Relaxed structures from a DFT study of an O vacancy in amorphous Ga-Zn oxide (Ga:Zn = 2:1)

They can include metastable forms and reference structures, such as a clean host or a free molecule. Learned potentials proposed many of the starting structures, and made any amorphous part.

A periodic cell (Ga48O95Zn24, charge +2), relaxed in HSE06:
167
Lattice="12.835 0 0 0 12.835 0 0 0 12.835" pbc="T T T"
Ga 4.93 2.156 0.011
Ga 12.301 6.514 0.04
O 1.422 10.046 0.147
Ga 10.944 3.295 0.199
Ga 9.165 8.029 0.186
O 3.671 8.312 0.3
O 9.237 3.807 0.43
O 6.665 2.508 0.501
O 11.632 12.186 0.581
O 9.01 0.33 0.719
Ga 1.856 1.53 0.675
O 2.917 5.473 0.666
O 9.412 9.868 0.758
Ga 3.242 10.031 0.819
O 5.583 5.925 0.858
O 10.85 7.232 0.937
Ga 0.33 11.248 1.092
O 3.587 1.78 1.187
O 0.737 7.177 1.235
Ga 4.023 6.896 1.357
Ga 7.536 1.149 1.54
O 6.314 12.669 1.571
O 8.506 7.103 1.699
O 11.023 2.588 1.908
Zn 10.693 0.48 2.012
Zn 1.57 5.55 1.995
Ga 6.82 6.673 2.007
O 12.149 9.863 2.028
O 1.074 1.882 2.332
Ga 10.353 10.085 2.346
O 5.487 7.9 2.438
O 3.66 10.604 2.527
O 1.264 11.926 2.543
Zn 9.352 3.672 2.579
Ga 0.191 8.342 2.593
Ga 10.272 6.922 2.707
O 0.107 4.678 2.772
O 7.998 2.323 2.862
Zn 5.092 11.977 2.908
Ga 12.471 2.891 3.02
Zn 3.479 2.073 3.144
O 3.236 6.46 3.084
O 9.987 11.743 3.056
O 4.531 3.647 3.429
Zn 6.463 3.31 3.463
O 9.87 5.309 3.462
O 6.549 5.455 3.46
O 9.816 8.686 3.457
O 12.044 7.138 3.604
Ga 0.729 0.488 3.67
O 4.857 0.866 3.741
O 1.537 9.123 3.675
O 11.809 1.005 3.803
Ga 2.251 10.884 3.78
Ga 4.509 5.354 3.866
Ga 5.64 8.932 3.894
O 6.126 10.667 3.997
Ga 12.563 5.522 4.464
Zn 2.56 7.721 4.493
O 2.081 1.783 4.715
O 7.114 8.015 4.765
Ga 9.843 11.966 4.847
O 12.518 3.328 4.881
Ga 8.769 8.845 4.955
O 4.258 8.833 5.138
O 3.558 11.667 5.148
O 1.189 12.187 5.083
O 1.494 5.257 5.194
Ga 6.805 6.218 5.182
O 9.739 3.138 5.251
O 8.547 10.658 5.318
Ga 5.514 1.306 5.354
O 6.688 2.724 5.352
Zn 9.803 5.025 5.428
Ga 1.431 3.372 5.481
O 4.998 5.982 5.508
Zn 11.231 1.951 5.586
Ga 6.844 11.203 5.583
Ga 2.736 0.424 5.949
O 9.289 0.599 5.858
Ga 8.345 2.243 5.952
O 11.498 5.759 6.015
O 11.115 11.388 5.989
O 6.555 0.034 6.164
Ga 4.139 10.337 6.248
O 8.037 5.496 6.285
O 2.347 7.409 6.398
O 4.158 1.551 6.534
O 9.507 8.357 6.518
Zn 4.264 7.424 6.636
Zn 12.8 12.204 6.597
O 12.456 8.59 6.748
Zn 10.898 9.706 6.915
O 5.831 10.453 7.032
Ga 1.918 5.634 7.125
Zn 1.363 9.037 7.133
O 11.887 1.036 7.237
O 1.973 3.692 7.176
Ga 11.951 6.947 7.338
O 2.87 10.141 7.524
O 1.922 0.366 7.647
Zn 10.003 12.742 7.568
O 8.167 2.906 7.761
Zn 4.703 2.849 7.948
Ga 7.481 4.645 7.902
Zn 8.998 7.287 7.951
O 5.539 7.45 8.016
Zn 6.005 12.46 8.043
O 0.398 10.993 8.097
O 5.673 4.514 8.242
O 0.533 6.207 8.281
Zn 1.837 2.274 8.53
O 3.044 6.003 8.61
Zn 6.095 9.182 8.575
O 10.367 10.938 8.58
Ga 2.199 11.584 8.562
O 10.816 7.429 8.71
O 7.925 12.508 8.707
O 6.033 1.511 8.867
Ga 11.787 1.453 9.043
Ga 4.841 6.002 8.957
O 8.144 5.991 8.967
O 9.977 1.226 9.145
Ga 7.923 1.597 9.111
O 4.268 12.182 9.133
O 3.478 2.39 9.457
Ga 12.008 11.073 9.457
O 0.145 2.72 9.58
O 7.786 9.613 9.581
Ga 8.791 11.149 9.613
Ga 4.554 1.03 9.935
Ga 1.51 6.517 9.868
O 12.266 12.769 10.176
O 2.077 10.967 10.292
Ga 11.329 7.924 10.379
O 5.218 9.357 10.403
O 2.189 8.133 10.47
O 12.265 9.611 10.567
Zn 4.012 10.942 10.641
O 1.685 4.932 10.79
O 4.82 6.33 10.771
Zn 8.226 6.519 10.812
O 8.184 2.058 10.893
Ga 0.338 3.682 11.13
O 12.694 6.966 11.128
O 9.622 11.795 11.141
Zn 9.714 0.923 11.171
Zn 4 8.035 11.225
Ga 1.238 9.564 11.156
O 9.819 7.596 11.318
Ga 6.879 9.399 11.252
O 7.303 4.887 11.465
O 5.031 0.791 11.656
O 11.359 1.904 11.869
O 4.543 3.745 11.947
Ga 12.356 0.323 11.994
Ga 5.631 5.267 11.997
Ga 2.816 4.326 12.114
O 7.427 7.903 12.106
O 7.196 10.983 12.102
Ga 7.881 3.317 12.162
O 1.575 2.939 12.347
O 12.086 4.597 12.392
O 4.157 11.048 12.515
O 1.171 0.079 12.703
Zn 5.708 12.082 12.71
Ga 8.846 11.453 12.79

A periodic cell (Ga48O95Zn24), relaxed in r2SCAN:
167
Lattice="12.835 0 0 0 12.835 0 0 0 12.835" pbc="T T T"
O 1.16 12.824 0.01
Ga 5.067 2.211 0.055
Ga 10.546 3.213 0.129
Ga 9.151 8.019 0.08
O 1.41 9.973 0.242
O 3.749 8.25 0.403
O 6.835 2.573 0.491
O 11.587 12.132 0.548
O 9.369 9.839 0.649
O 8.987 0.3 0.653
Ga 1.912 1.456 0.746
O 2.99 5.426 0.663
O 5.66 5.952 0.885
O 10.829 7.24 0.859
Ga 3.255 9.95 0.87
O 0.686 7.025 1.009
Ga 0.272 11.191 1.127
O 3.645 1.797 1.166
Ga 7.574 1.155 1.53
Ga 4.085 6.818 1.491
O 8.527 6.984 1.545
O 6.159 0.03 1.6
O 10.98 2.58 1.896
O 12.034 9.789 1.908
Zn 10.62 0.397 1.967
Zn 1.607 5.544 1.963
Ga 6.866 6.623 2.094
Ga 0.07 8.207 2.269
Ga 10.244 10.022 2.285
O 1.019 1.719 2.404
O 0.017 4.78 2.621
Ga 10.127 6.919 2.623
O 5.537 7.841 2.586
O 3.635 10.569 2.584
Ga 12.577 3.01 2.809
O 1.052 11.664 2.776
O 8.169 2.219 2.884
O 5.008 3.849 2.874
Zn 3.754 2.344 3.038
O 9.835 11.663 2.953
Zn 5.017 12.043 2.954
O 3.156 6.333 3.101
Zn 9.653 3.383 3.236
O 1.547 8.669 3.291
Zn 6.789 3.519 3.385
O 9.57 8.669 3.365
O 7.273 5.466 3.489
O 11.837 7.299 3.46
O 10.223 5.265 3.571
Ga 0.554 0.361 3.665
Ga 2.123 10.373 3.675
O 11.566 0.638 3.836
O 4.475 0.804 3.901
Ga 4.076 4.946 3.988
Ga 5.649 9.018 3.971
O 6.137 10.797 4.028
O 2.741 3.638 4.161
Ga 12.115 5.666 4.285
Zn 2.053 7.292 4.549
O 12.569 3.119 4.699
Ga 10.153 12.023 4.732
O 7.07 8.076 4.891
Ga 8.719 8.948 4.979
O 0.983 5.675 5.097
Ga 6.775 6.208 5.09
O 6.662 2.796 5.218
O 9.649 3.105 5.226
O 4.323 9.005 5.224
O 1.333 0.584 5.288
Ga 5.423 1.395 5.343
Ga 1.342 3.836 5.3
O 4.982 5.867 5.332
O 8.672 10.781 5.331
O 2.136 10.625 5.449
Zn 11.252 1.898 5.569
Zn 9.657 5.013 5.58
Ga 6.954 11.361 5.605
O 11.488 11.283 5.72
O 9.514 0.602 5.823
Ga 8.212 2.018 5.885
O 6.826 0.333 5.991
O 11.319 5.792 6.066
Ga 2.859 0.703 6.323
O 7.962 5.556 6.328
Ga 3.929 10.52 6.259
O 4.238 12.333 6.324
O 4.064 2.133 6.39
O 2.484 7.317 6.441
Zn 4.399 7.476 6.433
O 9.567 8.412 6.471
Zn 0.154 12.309 6.534
O 12.603 8.564 6.639
Zn 11.04 9.713 6.745
Zn 1.47 9.309 6.925
O 1.804 3.909 7.081
O 5.984 10.591 7.05
O 11.91 1.011 7.241
Ga 1.961 5.77 7.349
Ga 12.008 6.978 7.298
Zn 9.994 0 7.613
O 8.084 2.841 7.684
O 3.069 10.077 7.845
Ga 7.486 4.629 7.896
Zn 9.026 7.283 7.861
Zn 5.711 12.441 7.862
O 1.967 0.529 7.952
Zn 4.719 2.98 7.995
O 5.533 7.476 7.962
O 0.516 11.058 8.033
O 5.705 4.579 8.34
O 0.507 6.27 8.391
Zn 6.022 9.262 8.487
O 10.445 10.986 8.46
Zn 1.835 2.527 8.564
O 10.834 7.548 8.614
O 8.01 12.547 8.555
Ga 2.305 11.612 8.679
O 5.922 1.419 8.756
O 3.033 5.947 8.869
O 8.246 5.956 8.937
Ga 11.883 1.427 9.041
Ga 7.811 1.548 9.044
Ga 4.856 6.102 8.995
O 10.063 1.324 9.152
O 4.173 12.217 9.313
Ga 12.091 11.063 9.371
O 3.494 2.536 9.505
O 7.769 9.655 9.532
Ga 8.82 11.152 9.475
O 0.166 2.741 9.629
Ga 4.499 1.093 9.977
Ga 1.42 6.487 10.046
O 12.327 12.733 10.183
Ga 11.318 7.947 10.303
O 5.185 9.346 10.396
O 2.022 10.97 10.414
O 12.282 9.604 10.527
Zn 8.184 6.537 10.747
O 2.188 8.058 10.681
Zn 3.977 10.884 10.728
O 8.075 1.972 10.823
O 5.03 6.38 10.812
O 1.561 4.861 10.933
O 9.602 11.794 11.045
Zn 9.726 0.935 11.06
O 12.593 6.881 11.065
O 9.804 7.596 11.221
Ga 6.866 9.434 11.191
Ga 1.23 9.532 11.223
Ga 0.222 3.551 11.287
Zn 4.044 7.979 11.32
O 7.476 4.878 11.602
O 5.072 0.851 11.677
O 11.426 1.878 11.884
O 4.603 3.757 11.948
Ga 12.375 0.274 12.006
Ga 5.749 5.242 12.049
O 7.417 7.924 12.028
Ga 2.83 4.262 12.135
O 7.134 11.004 12.113
Ga 8.18 3.271 12.152
O 11.867 4.488 12.423
O 1.553 2.881 12.465
O 4.131 11.053 12.605
Ga 8.838 11.438 12.69
Zn 5.676 12.118 12.737
Ga 12.174 6.345 12.789

A periodic cell (Ga48O95Zn24), relaxed in HSE06:
167
Lattice="12.835 0 0 0 12.835 0 0 0 12.835" pbc="T T T"
O 1.163 0.006 0.007
Ga 5.06 2.213 0.046
Ga 10.556 3.203 0.124
Ga 9.148 8.027 0.077
O 1.408 9.985 0.232
O 3.748 8.257 0.411
O 6.83 2.557 0.472
O 11.601 12.136 0.548
O 9.371 9.843 0.649
O 8.981 0.285 0.68
Ga 1.911 1.466 0.744
O 2.986 5.439 0.669
O 5.657 5.964 0.887
O 10.809 7.216 0.851
Ga 3.252 9.958 0.861
O 0.661 7.018 1.012
Ga 0.265 11.183 1.127
O 3.642 1.812 1.16
Ga 7.568 1.155 1.528
Ga 4.084 6.825 1.495
O 6.158 0.029 1.602
O 8.516 7.012 1.551
O 10.99 2.592 1.894
O 12.025 9.779 1.894
Zn 10.621 0.384 1.973
Zn 1.603 5.558 1.971
Ga 6.862 6.631 2.095
Ga 0.06 8.205 2.267
Ga 10.241 10.016 2.286
O 1.024 1.718 2.404
O 0.019 4.77 2.626
Ga 10.115 6.919 2.617
O 5.539 7.846 2.591
O 3.61 10.584 2.571
Ga 12.581 3.004 2.816
O 1.03 11.657 2.777
O 8.164 2.24 2.858
O 5.008 3.854 2.88
Zn 3.758 2.351 3.038
O 9.851 11.651 2.968
Zn 5.017 12.043 2.959
O 3.165 6.336 3.102
Zn 9.66 3.378 3.229
O 1.531 8.665 3.291
Zn 6.789 3.527 3.386
O 11.821 7.3 3.446
O 9.573 8.669 3.37
O 7.275 5.473 3.482
O 10.219 5.27 3.57
Ga 0.553 0.361 3.66
Ga 2.108 10.367 3.661
O 11.573 0.648 3.829
O 4.479 0.811 3.901
Ga 4.081 4.951 3.989
Ga 5.658 9.01 3.981
O 6.127 10.789 4.034
O 2.753 3.649 4.178
Ga 12.103 5.675 4.271
Zn 2.049 7.288 4.549
O 12.592 3.104 4.7
Ga 10.129 12.01 4.746
O 7.08 8.069 4.887
Ga 8.722 8.948 4.98
O 0.963 5.684 5.068
Ga 6.79 6.204 5.085
O 6.675 2.775 5.208
O 9.656 3.096 5.222
O 4.342 8.997 5.236
O 1.34 0.546 5.279
Ga 5.428 1.391 5.339
Ga 1.342 3.864 5.294
O 5.002 5.863 5.324
O 8.651 10.776 5.323
O 2.14 10.591 5.433
Zn 11.26 1.892 5.563
Zn 9.669 5 5.58
Ga 6.938 11.354 5.611
O 11.47 11.283 5.724
O 9.503 0.598 5.822
Ga 8.22 2.021 5.888
O 6.809 0.319 5.999
O 11.322 5.796 6.063
Ga 2.859 0.695 6.314
O 7.969 5.546 6.324
Ga 3.916 10.506 6.252
O 4.222 12.314 6.307
O 4.074 2.11 6.397
O 2.496 7.284 6.438
Zn 4.408 7.46 6.431
O 9.559 8.422 6.477
Zn 0.138 12.312 6.534
O 12.6 8.558 6.658
Zn 11.041 9.709 6.751
Zn 1.459 9.322 6.923
O 1.812 3.925 7.072
O 5.98 10.593 7.059
O 11.91 1.015 7.244
Ga 12.021 6.965 7.301
Ga 1.983 5.767 7.377
Zn 9.991 0.019 7.625
O 8.075 2.839 7.683
O 3.056 10.086 7.839
Zn 5.67 12.445 7.84
O 1.971 0.53 7.941
Ga 7.489 4.63 7.894
Zn 9.046 7.271 7.862
Zn 4.731 2.973 7.999
O 5.528 7.475 7.974
O 0.511 11.068 8.033
O 5.71 4.582 8.334
O 0.521 6.271 8.398
Zn 6.022 9.263 8.494
O 10.45 10.992 8.476
Zn 1.842 2.529 8.558
O 10.846 7.526 8.618
O 8.047 12.565 8.559
Ga 2.299 11.618 8.673
O 5.92 1.404 8.76
O 8.253 5.946 8.936
O 3.045 5.951 8.889
Ga 11.897 1.431 9.043
Ga 7.8 1.548 9.041
Ga 4.866 6.101 9.005
O 10.085 1.355 9.149
O 4.159 12.222 9.311
Ga 12.095 11.067 9.375
O 3.502 2.528 9.497
O 7.764 9.68 9.541
Ga 8.826 11.162 9.48
O 0.178 2.739 9.635
Ga 4.496 1.087 9.976
Ga 1.421 6.491 10.057
O 12.323 12.733 10.187
Ga 11.321 7.944 10.302
O 5.188 9.346 10.405
O 2.015 10.965 10.401
O 12.287 9.599 10.516
O 2.186 8.059 10.692
Zn 3.968 10.88 10.717
O 8.082 1.982 10.809
O 5.039 6.377 10.818
Zn 8.204 6.521 10.753
O 1.567 4.869 10.941
Zn 9.733 0.945 11.038
O 12.592 6.883 11.068
O 9.587 11.808 11.054
O 9.812 7.6 11.223
Ga 6.867 9.441 11.194
Ga 1.227 9.535 11.218
Ga 0.232 3.562 11.284
Zn 4.048 7.975 11.328
O 7.478 4.877 11.623
O 5.062 0.853 11.675
O 11.427 1.87 11.885
Ga 12.382 0.277 12.007
O 4.597 3.768 11.96
O 7.43 7.932 12.015
Ga 8.178 3.264 12.149
Ga 5.752 5.244 12.058
O 7.133 11 12.127
Ga 2.828 4.273 12.15
O 11.861 4.486 12.404
O 1.552 2.895 12.471
O 4.132 11.049 12.593
Ga 8.831 11.441 12.695
Zn 5.671 12.118 12.741
Ga 12.16 6.341 12.784

A periodic cell (Ga48O95Zn24), relaxed in r2SCAN:
167
Lattice="12.835 0 0 0 12.835 0 0 0 12.835" pbc="T T T"
Ga 9.169 8.004 0.049
O 1.081 12.744 0.043
Ga 4.895 2.243 0.059
Ga 10.898 3.172 0.243
O 1.377 9.97 0.222
O 9.217 3.686 0.38
O 3.687 8.316 0.409
O 6.658 2.531 0.513
O 8.973 0.318 0.625
O 9.37 9.819 0.638
O 11.52 12.079 0.552
Ga 1.853 1.378 0.75
O 10.875 7.222 0.83
Ga 3.198 10.055 0.832
O 5.501 6.059 0.928
O 0.76 6.989 0.988
Ga 0.228 11.168 1.13
O 3.584 1.658 1.204
Ga 7.542 1.158 1.505
O 8.551 6.975 1.509
O 6.211 12.773 1.603
Ga 4.216 7.204 1.712
Zn 1.735 5.437 1.762
O 12.042 9.738 1.901
Zn 10.602 0.385 1.977
O 11.139 2.492 1.976
Ga 6.898 6.59 2.037
Ga 0.116 8.169 2.243
Ga 10.254 9.996 2.272
O 1.065 1.666 2.458
Ga 10.165 6.893 2.586
O 5.685 7.965 2.604
O 3.628 10.59 2.558
O 0.118 4.779 2.658
O 4.996 3.795 2.81
O 1.025 11.617 2.785
O 8.159 2.167 2.887
Ga 12.693 3.011 2.885
Zn 5.032 12.038 2.947
Zn 3.706 2.303 3.044
O 3.185 6.322 2.983
O 9.852 11.635 2.951
Zn 9.624 3.403 3.067
Zn 6.778 3.475 3.343
O 1.604 8.639 3.259
O 7.247 5.446 3.438
O 11.875 7.28 3.437
O 9.592 8.635 3.352
O 10.248 5.244 3.518
Ga 0.546 0.307 3.692
Ga 2.138 10.356 3.67
O 11.564 0.579 3.893
O 4.489 0.792 3.9
Ga 4.106 4.928 3.915
O 2.758 3.656 4.147
Ga 5.767 9.067 4.062
O 6.184 10.842 4.056
Ga 12.158 5.654 4.267
Zn 2.041 7.267 4.536
Ga 10.206 12.026 4.727
O 12.624 3.092 4.755
O 7.133 8.059 4.922
Ga 8.786 8.937 4.984
O 9.652 3.085 5.137
O 1.015 5.675 5.134
Ga 6.804 6.188 5.06
O 6.657 2.812 5.201
O 4.992 5.897 5.241
O 4.375 9.009 5.223
O 1.345 0.548 5.299
Ga 5.435 1.395 5.334
Ga 1.389 3.833 5.326
O 8.716 10.768 5.339
O 2.175 10.594 5.44
Zn 9.682 4.974 5.524
Zn 11.238 1.898 5.56
Ga 7.017 11.39 5.629
O 11.517 11.273 5.742
O 9.516 0.591 5.823
Ga 8.224 2.027 5.841
O 6.852 0.359 5.994
O 11.333 5.777 6.032
Ga 2.879 0.683 6.315
O 7.987 5.537 6.294
Ga 3.961 10.519 6.264
O 4.268 12.33 6.327
O 4.063 2.128 6.364
O 2.511 7.33 6.418
Zn 4.422 7.465 6.418
O 9.616 8.393 6.478
O 12.63 8.537 6.635
Zn 0.15 12.338 6.575
Zn 11.079 9.702 6.752
Zn 1.494 9.296 6.914
O 6.021 10.596 7.048
O 1.853 3.913 7.092
O 11.879 1.022 7.27
Ga 1.964 5.785 7.328
Ga 12.019 6.951 7.287
Zn 9.986 12.828 7.609
O 8.107 2.855 7.655
O 3.083 10.077 7.843
O 1.96 0.51 7.933
Ga 7.49 4.632 7.871
Zn 9.043 7.27 7.864
Zn 5.757 12.45 7.873
Zn 4.725 2.997 7.956
O 5.542 7.482 7.955
O 0.514 11.041 8.037
O 5.7 4.605 8.298
O 0.515 6.245 8.393
Zn 1.839 2.498 8.536
Zn 6.045 9.264 8.481
O 10.434 10.989 8.459
O 10.849 7.519 8.606
O 7.982 12.541 8.563
O 5.948 1.448 8.746
Ga 2.305 11.605 8.668
O 3.031 5.977 8.845
O 8.235 5.954 8.931
Ga 7.846 1.567 9.027
Ga 4.849 6.114 8.99
Ga 11.831 1.44 9.07
O 10.009 1.306 9.185
O 4.185 12.233 9.287
O 3.507 2.542 9.441
Ga 12.078 11.063 9.363
O 7.776 9.65 9.537
Ga 8.815 11.157 9.481
O 0.154 2.76 9.58
Ga 4.503 1.114 9.94
Ga 1.466 6.47 10.047
O 12.312 12.734 10.177
Ga 11.309 7.921 10.298
O 5.19 9.381 10.39
O 2.022 10.982 10.408
O 12.257 9.601 10.52
Zn 8.092 6.524 10.749
O 2.175 8.08 10.672
Zn 3.984 10.918 10.702
O 8.059 2.032 10.822
O 4.963 6.459 10.799
O 1.679 4.917 11.047
O 12.608 6.879 11.046
Zn 9.647 0.945 11.137
O 9.588 11.795 11.052
Ga 0.38 3.597 11.189
O 9.776 7.558 11.191
Ga 6.868 9.448 11.194
Ga 1.205 9.546 11.198
Zn 4.014 8.057 11.297
O 7.205 4.904 11.522
O 5.027 0.905 11.658
O 11.337 1.8 11.895
Ga 12.312 0.219 12.007
O 7.4 7.932 12.036
Ga 7.846 3.31 12.115
Ga 5.528 5.306 12.082
O 7.124 11.02 12.11
O 4.359 3.868 12.172
O 1.513 2.734 12.401
O 12.025 4.469 12.383
O 4.118 11.113 12.575
Ga 2.589 4.369 12.664
Ga 8.831 11.431 12.702
Zn 5.672 12.175 12.707
Ga 12.232 6.332 12.767

A periodic cell (Ga48O95Zn24), relaxed in HSE06:
167
Lattice="12.835 0 0 0 12.835 0 0 0 12.835" pbc="T T T"
Ga 9.17 8.012 0.045
O 1.083 12.755 0.046
Ga 4.894 2.243 0.053
Ga 10.903 3.17 0.238
O 1.378 9.981 0.212
O 9.226 3.686 0.346
O 3.685 8.319 0.419
O 6.661 2.518 0.491
O 9.373 9.824 0.637
O 11.532 12.083 0.551
O 8.963 0.301 0.654
Ga 1.852 1.387 0.75
O 10.862 7.204 0.824
Ga 3.195 10.059 0.826
O 5.508 6.072 0.926
O 0.742 6.984 0.991
Ga 0.226 11.165 1.129
O 3.579 1.682 1.199
Ga 7.536 1.161 1.504
O 8.545 6.996 1.511
O 6.198 12.787 1.605
Ga 4.223 7.207 1.713
Zn 1.724 5.441 1.773
O 12.038 9.731 1.885
Zn 10.598 0.37 1.978
O 11.142 2.503 1.974
Ga 6.9 6.601 2.037
Ga 0.108 8.167 2.239
Ga 10.254 9.99 2.271
O 1.058 1.663 2.455
O 3.605 10.602 2.549
Ga 10.157 6.894 2.58
O 5.686 7.968 2.607
O 0.11 4.77 2.669
O 4.999 3.804 2.816
O 1.004 11.611 2.787
O 8.153 2.189 2.866
Ga 12.691 3.006 2.891
Zn 3.715 2.314 3.043
O 3.196 6.327 2.982
O 9.867 11.622 2.962
Zn 5.031 12.042 2.955
Zn 9.636 3.397 3.072
Zn 6.778 3.486 3.349
O 1.587 8.636 3.261
O 7.249 5.456 3.432
O 11.862 7.284 3.425
O 9.595 8.636 3.353
O 10.244 5.251 3.521
Ga 0.541 0.308 3.689
Ga 2.122 10.352 3.657
O 11.563 0.58 3.892
O 4.49 0.801 3.904
Ga 4.111 4.937 3.913
Ga 5.774 9.063 4.067
O 6.176 10.837 4.061
O 2.769 3.67 4.161
Ga 12.144 5.666 4.258
Zn 2.035 7.263 4.535
Ga 10.195 12.023 4.735
O 12.649 3.069 4.756
O 7.142 8.057 4.915
Ga 8.789 8.94 4.983
O 9.658 3.079 5.142
O 0.993 5.683 5.112
Ga 6.815 6.189 5.054
O 6.668 2.794 5.196
O 5.009 5.896 5.233
O 4.396 9.004 5.237
O 1.353 0.509 5.29
Ga 5.439 1.393 5.334
Ga 1.387 3.86 5.317
O 8.701 10.767 5.33
O 2.18 10.562 5.426
Zn 9.688 4.967 5.527
Zn 11.244 1.893 5.56
Ga 7.006 11.385 5.634
O 11.504 11.273 5.745
O 9.507 0.589 5.824
Ga 8.23 2.028 5.847
O 6.839 0.349 6.001
O 11.334 5.78 6.033
Ga 2.879 0.676 6.307
O 7.987 5.528 6.289
Ga 3.948 10.509 6.258
O 4.255 12.314 6.312
O 4.072 2.109 6.374
O 2.522 7.299 6.413
Zn 4.431 7.453 6.416
O 9.61 8.403 6.479
Zn 0.139 12.337 6.573
O 12.631 8.529 6.651
Zn 11.083 9.696 6.75
Zn 1.488 9.302 6.912
O 1.859 3.927 7.082
O 6.022 10.602 7.057
O 11.88 1.022 7.272
Ga 12.031 6.939 7.291
Ga 1.982 5.782 7.352
Zn 9.981 0.008 7.62
O 8.094 2.853 7.657
O 3.073 10.086 7.837
O 1.964 0.511 7.923
Ga 7.491 4.636 7.87
Zn 9.062 7.267 7.868
Zn 5.721 12.455 7.855
Zn 4.733 2.992 7.965
O 5.535 7.484 7.967
O 0.51 11.05 8.04
O 5.703 4.609 8.297
O 0.528 6.245 8.399
Zn 1.843 2.502 8.529
Zn 6.043 9.267 8.488
O 10.437 10.996 8.475
O 10.862 7.504 8.609
O 8.014 12.559 8.566
Ga 2.299 11.61 8.663
O 5.943 1.433 8.753
O 8.242 5.948 8.926
O 3.04 5.98 8.862
Ga 7.832 1.567 9.025
Ga 4.856 6.114 9
Ga 11.844 1.441 9.07
O 10.03 1.335 9.181
O 4.171 12.238 9.286
O 3.509 2.535 9.438
Ga 12.08 11.066 9.367
O 7.77 9.674 9.547
Ga 8.819 11.167 9.486
O 0.162 2.756 9.585
Ga 4.497 1.109 9.943
Ga 1.467 6.472 10.057
O 12.307 12.733 10.184
Ga 11.314 7.918 10.297
O 5.19 9.38 10.4
O 2.016 10.975 10.396
O 12.262 9.597 10.512
O 2.171 8.079 10.683
Zn 3.976 10.914 10.693
O 8.063 2.034 10.81
O 4.965 6.453 10.806
Zn 8.114 6.508 10.753
O 1.678 4.919 11.05
O 12.608 6.879 11.049
Zn 9.659 0.953 11.111
O 9.57 11.807 11.061
Ga 0.385 3.601 11.188
O 9.787 7.56 11.193
Ga 1.204 9.547 11.194
Ga 6.868 9.454 11.198
Zn 4.016 8.05 11.305
O 7.204 4.899 11.524
O 5.012 0.904 11.659
O 11.338 1.793 11.903
Ga 12.32 0.223 12.01
O 7.416 7.939 12.023
Ga 7.848 3.304 12.104
Ga 5.533 5.306 12.087
O 7.12 11.013 12.127
O 4.365 3.873 12.179
O 1.511 2.736 12.398
O 12.026 4.465 12.377
O 4.117 11.104 12.565
Ga 2.592 4.367 12.661
Ga 8.823 11.434 12.708
Zn 5.665 12.171 12.715
Ga 12.224 6.328 12.764
